Relaxed structures: P42/mnm RuO2(100) on R3c BiAlO3(11-20)

3 cells of RuO2(100) on 1 of BiAlO3(11-20), with [011] along [1-10-1]; the film is strained by −0.7% and −1.2% in the plane and +1.3% along its normal. The learned potential PET-MAD placed the film on the substrate, for up to three pairs of terminations. DFT then relaxed up to 6 Å on each side of the interface, with the rest of the substrate held and the rest of the film rigid, and the same atoms of each slab alone.

The interface (14 Al, 14 Bi, 78 O and 18 Ru atoms), relaxed in r2SCAN+rVV10:
124
Lattice="5.3878 0 0 0.0728 7.5934 0 0 0 46.08" pbc="T T F"
O 4.176 2.322 6.931
O 4.414 5.783 7.094
Bi 5.238 3.905 7.828
Bi 5.234 0.099 8.005
O 3.051 0.223 7.994
Al 3.12 2.039 8.393
Al 3.126 5.962 8.433
O 3.176 4.07 8.538
O 4.565 1.868 9.472
O 1.669 6.189 9.451
O 1.837 2.037 9.648
O 4.433 6.305 9.658
O 0.485 4.061 10.659
Al 0.309 2.127 10.868
Al 0.368 5.93 10.873
Bi 2.72 0.138 10.962
Bi 2.724 3.9 10.958
O 0.496 0.266 11.206
O 1.932 5.84 12.08
O 4.388 2.368 12.192
O 1.702 2.361 12.278
O 4.619 5.865 12.388
O 3.153 0.262 13.362
Bi 0.063 0.044 13.576
Al 3.023 2.116 13.576
Bi 0.099 3.841 13.576
Al 3.06 5.913 13.576
O 3.189 4.058 13.79
O 4.582 2.068 14.765
O 1.712 6.168 14.849
O 4.406 6.168 14.979
O 1.888 2.068 15.063
O 0.495 4.058 16.038
Bi 2.757 0.044 16.252
Al 0.329 2.116 16.252
Bi 2.793 3.841 16.252
Al 0.366 5.913 16.252
O 0.459 0.262 16.466
O 1.925 5.865 17.441
O 4.37 2.372 17.525
O 1.676 2.372 17.654
O 4.619 5.865 17.739
O 3.153 0.262 18.714
Bi 0.063 0.044 18.927
Al 3.023 2.116 18.927
Bi 0.099 3.841 18.927
Al 3.06 5.913 18.927
O 3.189 4.058 19.141
O 4.581 2.064 20.122
O 1.694 6.161 20.183
O 4.416 6.167 20.335
O 1.892 2.076 20.445
O 0.491 4.053 21.384
Bi 2.772 0.087 21.607
Al 0.323 2.131 21.607
Bi 2.822 3.855 21.591
Al 0.381 5.923 21.592
O 0.482 0.279 21.845
O 1.931 5.778 22.773
O 4.358 2.463 22.88
O 1.729 2.461 23.115
O 4.596 5.805 23.12
O 3.132 0.284 23.854
Bi 0.162 3.966 24.109
Bi 0.059 0.105 24.337
Al 3 5.986 24.285
Al 3.052 2.088 24.432
O 3.3 4.133 24.892
O 4.656 1.886 25.405
O 1.535 6.321 25.37
O 4.031 6.509 25.818
O 1.962 1.507 25.88
O 0.397 4.094 26.333
Ru 4.088 4.799 26.905
Ru 2.345 7.292 26.855
Ru 0.438 2.275 26.954
O 0.628 0.433 27.663
O 2.476 5.538 27.748
O 4.221 3.042 27.79
O 3.323 0.483 28.252
O 1.543 2.974 28.331
O 5.134 5.538 28.314
Ru 1.375 4.776 29.144
Ru 5.001 7.306 29.126
Ru 3.145 2.23 29.156
O 4.771 1.476 30.006
O 2.965 4.01 30.029
O 1.208 6.541 30.012
O 0.281 4.006 30.536
O 3.901 6.548 30.536
O 2.059 1.463 30.55
Ru 0.462 2.244 31.416
Ru 4.078 4.778 31.411
Ru 2.308 7.302 31.412
O 0.638 0.484 32.29
O 4.254 3.015 32.29
O 2.483 5.546 32.29
O 3.335 0.482 32.784
O 1.564 3.013 32.784
O 5.18 5.545 32.784
Ru 3.146 2.246 33.67
Ru 1.374 4.777 33.67
Ru 4.99 7.308 33.67
O 4.74 1.475 34.538
O 2.968 4.006 34.538
O 1.197 6.537 34.538
O 2.046 1.473 35.068
O 0.275 4.004 35.068
O 3.891 6.535 35.068
Ru 0.445 2.237 35.942
Ru 4.061 4.768 35.942
Ru 2.289 7.299 35.942
O 0.615 0.471 36.81
O 4.231 3.003 36.81
O 2.459 5.534 36.81
O 3.288 0.459 37.366
O 1.516 2.99 37.366
O 5.133 5.521 37.366
Ru 3.202 2.284 38.212
Ru 1.431 4.815 38.212
Ru 5.047 7.346 38.212
O 4.569 1.355 39.137
O 2.798 3.886 39.137
O 1.026 6.418 39.137

The strained slab of P42/mnm RuO2(100) alone (36 O and 18 Ru atoms), relaxed in r2SCAN+rVV10:
54
Lattice="5.3878 0 0 0.0728 7.5934 0 0 0 26.88" pbc="T T F"
O 1.849 1.324 6.83
O 0.077 3.855 6.83
O 3.694 6.386 6.83
Ru 0.505 2.268 7.779
Ru 4.121 4.8 7.779
Ru 2.349 7.331 7.779
O 0.588 0.44 8.62
O 4.204 2.971 8.62
O 2.432 5.503 8.62
O 3.303 0.456 9.182
O 1.531 2.987 9.182
O 5.147 5.518 9.182
Ru 3.135 2.223 10.044
Ru 1.364 4.754 10.044
Ru 4.98 7.285 10.044
O 4.744 1.464 10.914
O 2.973 3.995 10.914
O 1.201 6.526 10.914
O 2.056 1.465 11.446
O 0.284 3.996 11.446
O 3.9 6.527 11.446
Ru 0.46 2.233 12.318
Ru 4.076 4.765 12.318
Ru 2.304 7.296 12.318
O 0.633 0.473 13.193
O 4.249 3.004 13.193
O 2.477 5.535 13.193
O 3.33 0.471 13.687
O 1.558 3.002 13.687
O 5.174 5.533 13.687
Ru 3.14 2.234 14.573
Ru 1.368 4.765 14.573
Ru 4.985 7.296 14.573
O 4.734 1.463 15.441
O 2.962 3.994 15.441
O 1.191 6.526 15.441
O 2.041 1.462 15.971
O 0.269 3.993 15.971
O 3.885 6.524 15.971
Ru 0.439 2.226 16.844
Ru 4.055 4.757 16.844
Ru 2.284 7.288 16.844
O 0.609 0.46 17.712
O 4.225 2.991 17.712
O 2.454 5.522 17.712
O 3.282 0.448 18.269
O 1.511 2.979 18.269
O 5.127 5.51 18.269
Ru 3.196 2.273 19.114
Ru 1.425 4.804 19.114
Ru 5.041 7.335 19.114
O 4.564 1.344 20.04
O 2.792 3.875 20.04
O 1.02 6.406 20.04

The interface (14 Al, 14 Bi, 78 O and 18 Ru atoms), relaxed in r2SCAN+rVV10:
124
Lattice="5.3878 0 0 0.0728 7.5934 0 0 0 46.08" pbc="T T F"
O 2.088 2.393 6.924
O 1.519 5.845 7.105
Bi 0.89 3.89 7.713
O 3.318 0.109 7.779
Bi 0.171 0.002 8.162
Al 3.016 1.836 8.31
Al 2.897 6.042 8.36
O 2.832 4.226 8.625
O 4.528 1.928 9.304
O 4.516 6.167 9.427
O 1.698 6.447 9.633
O 1.822 1.906 9.678
O 0.555 4.067 10.621
Al 0.255 2.152 10.794
Bi 2.764 3.925 10.926
Al 0.34 5.932 10.878
Bi 2.682 0.223 11.062
O 0.401 0.295 11.229
O 1.914 5.855 12.117
O 4.4 2.397 12.17
O 1.726 2.326 12.269
O 4.619 5.865 12.396
O 3.153 0.262 13.371
Bi 0.063 0.044 13.585
Al 3.023 2.116 13.585
Bi 0.099 3.841 13.585
Al 3.06 5.913 13.585
O 3.189 4.058 13.798
O 4.582 2.068 14.773
O 1.712 6.168 14.858
O 4.406 6.168 14.987
O 1.888 2.068 15.072
O 0.495 4.058 16.046
Bi 2.757 0.044 16.26
Al 0.329 2.116 16.26
Bi 2.793 3.841 16.26
Al 0.366 5.913 16.26
O 0.459 0.262 16.474
O 1.925 5.865 17.449
O 4.37 2.372 17.533
O 1.676 2.372 17.663
O 4.619 5.865 17.747
O 3.153 0.262 18.722
Bi 0.063 0.044 18.936
Al 3.023 2.116 18.936
Bi 0.099 3.841 18.936
Al 3.06 5.913 18.936
O 3.189 4.058 19.15
O 4.582 2.065 20.13
O 1.694 6.161 20.192
O 4.416 6.167 20.343
O 1.892 2.077 20.453
O 0.492 4.053 21.392
Bi 2.772 0.087 21.615
Al 0.323 2.132 21.616
Bi 2.824 3.856 21.599
Al 0.381 5.924 21.6
O 0.481 0.28 21.853
O 1.93 5.777 22.781
O 4.357 2.464 22.888
O 1.73 2.461 23.122
O 4.597 5.806 23.128
O 3.133 0.284 23.862
Bi 0.162 3.966 24.117
Bi 0.06 0.105 24.346
Al 3 5.986 24.292
Al 3.052 2.088 24.44
O 3.3 4.133 24.9
O 4.656 1.887 25.413
O 1.536 6.321 25.378
O 4.031 6.509 25.826
O 1.964 1.508 25.889
O 0.397 4.094 26.341
Ru 4.088 4.799 26.912
Ru 2.345 7.292 26.863
Ru 0.438 2.275 26.962
O 0.628 0.433 27.671
O 4.221 3.042 27.798
O 2.476 5.538 27.756
O 3.323 0.483 28.26
O 1.544 2.974 28.338
O 5.135 5.538 28.321
Ru 5.002 7.306 29.134
Ru 3.145 2.23 29.164
Ru 1.375 4.776 29.152
O 4.771 1.476 30.014
O 2.965 4.01 30.037
O 1.208 6.541 30.02
O 0.282 4.006 30.544
O 3.901 6.548 30.544
O 2.06 1.463 30.558
Ru 0.462 2.244 31.423
Ru 4.079 4.778 31.418
Ru 2.309 7.302 31.419
O 0.639 0.484 32.297
O 4.255 3.015 32.297
O 2.483 5.546 32.297
O 3.336 0.482 32.792
O 1.564 3.013 32.792
O 5.18 5.544 32.792
Ru 3.146 2.245 33.678
Ru 1.375 4.777 33.678
Ru 4.991 7.308 33.678
O 4.74 1.475 34.546
O 2.969 4.006 34.546
O 1.197 6.537 34.546
O 2.047 1.473 35.076
O 0.275 4.004 35.076
O 3.891 6.535 35.076
Ru 0.446 2.237 35.949
Ru 4.062 4.768 35.949
Ru 2.29 7.299 35.949
O 0.616 0.471 36.817
O 4.232 3.002 36.817
O 2.46 5.534 36.817
O 3.289 0.459 37.374
O 1.517 2.99 37.374
O 5.133 5.521 37.374
Ru 3.203 2.284 38.219
Ru 1.431 4.815 38.219
Ru 5.047 7.346 38.219
O 4.57 1.355 39.145
O 2.798 3.886 39.145
O 1.027 6.418 39.145

The interface (14 Al, 14 Bi, 78 O and 18 Ru atoms), relaxed in r2SCAN+rVV10:
124
Lattice="5.3878 0 0 0.0728 7.5934 0 0 0 46.08" pbc="T T F"
O 4.513 5.861 7.01
O 1.227 2.212 7.165
Bi 5.332 0.047 7.911
O 3.182 0.384 7.882
Bi 0.197 3.829 8.13
Al 2.711 2.104 8.204
O 3.005 3.985 8.225
Al 3.206 5.832 8.25
O 4.566 2.132 9.244
O 1.723 6.189 9.29
O 4.385 6.183 9.608
O 1.884 2.035 9.791
O 0.515 4.073 10.557
Bi 2.764 0.033 10.804
Al 0.294 2.102 10.795
Al 0.363 5.932 10.806
Bi 2.787 3.825 10.875
O 0.445 0.254 11.053
O 1.926 5.852 11.984
O 4.35 2.374 12.073
O 1.647 2.416 12.271
O 4.619 5.865 12.31
O 3.153 0.262 13.285
Bi 0.063 0.044 13.499
Al 3.023 2.116 13.499
Bi 0.099 3.841 13.499
Al 3.06 5.913 13.499
O 3.189 4.058 13.713
O 4.582 2.068 14.687
O 1.712 6.168 14.772
O 4.406 6.168 14.901
O 1.888 2.068 14.986
O 0.495 4.058 15.96
Bi 2.757 0.044 16.174
Al 0.329 2.116 16.174
Bi 2.793 3.841 16.174
Al 0.366 5.913 16.174
O 0.459 0.262 16.388
O 4.37 2.372 17.447
O 1.925 5.865 17.363
O 1.676 2.372 17.577
O 4.619 5.865 17.661
O 3.153 0.262 18.636
Bi 0.063 0.044 18.85
Al 3.023 2.116 18.85
Bi 0.099 3.841 18.85
Al 3.06 5.913 18.85
O 3.189 4.058 19.064
O 4.582 2.064 20.044
O 1.694 6.16 20.106
O 4.416 6.167 20.258
O 1.892 2.077 20.368
O 0.492 4.053 21.306
Bi 2.772 0.087 21.529
Al 0.323 2.132 21.53
Bi 2.823 3.855 21.514
Al 0.381 5.923 21.515
O 0.481 0.279 21.768
O 1.93 5.778 22.696
O 4.357 2.462 22.802
O 1.728 2.461 23.037
O 4.596 5.805 23.043
O 3.131 0.284 23.776
Bi 0.161 3.966 24.032
Al 2.999 5.986 24.207
Bi 0.059 0.105 24.26
Al 3.051 2.088 24.355
O 3.299 4.133 24.814
O 4.654 1.886 25.327
O 1.534 6.321 25.292
O 4.03 6.509 25.741
O 1.962 1.507 25.803
O 0.396 4.093 26.255
Ru 4.087 4.799 26.827
Ru 2.344 7.292 26.778
Ru 0.437 2.275 26.877
O 0.627 0.433 27.585
O 4.219 3.042 27.713
O 2.475 5.537 27.671
O 3.322 0.483 28.174
O 5.133 5.537 28.237
O 1.542 2.974 28.253
Ru 5 7.306 29.049
Ru 3.143 2.23 29.078
Ru 1.374 4.776 29.066
O 4.769 1.476 29.928
O 1.207 6.541 29.934
O 2.964 4.009 29.951
O 2.058 1.463 30.472
O 0.28 4.005 30.458
O 3.899 6.548 30.458
Ru 0.46 2.244 31.338
Ru 4.077 4.777 31.333
Ru 2.307 7.302 31.334
O 0.637 0.484 32.212
O 4.253 3.015 32.212
O 2.482 5.546 32.212
O 3.334 0.482 32.706
O 1.563 3.013 32.706
O 5.179 5.544 32.706
Ru 3.145 2.245 33.592
Ru 1.373 4.776 33.592
Ru 4.989 7.308 33.592
O 4.739 1.474 34.46
O 2.967 4.006 34.46
O 1.195 6.537 34.46
O 2.045 1.473 34.99
O 0.274 4.004 34.99
O 3.89 6.535 34.99
Ru 0.444 2.237 35.864
Ru 4.06 4.768 35.864
Ru 2.288 7.299 35.864
O 0.614 0.471 36.732
O 4.23 3.002 36.732
O 2.458 5.533 36.732
O 3.287 0.459 37.288
O 1.515 2.99 37.288
O 5.132 5.521 37.288
Ru 3.201 2.284 38.134
Ru 1.429 4.815 38.134
Ru 5.046 7.346 38.134
O 4.568 1.355 39.059
O 2.797 3.886 39.059
O 1.025 6.417 39.059
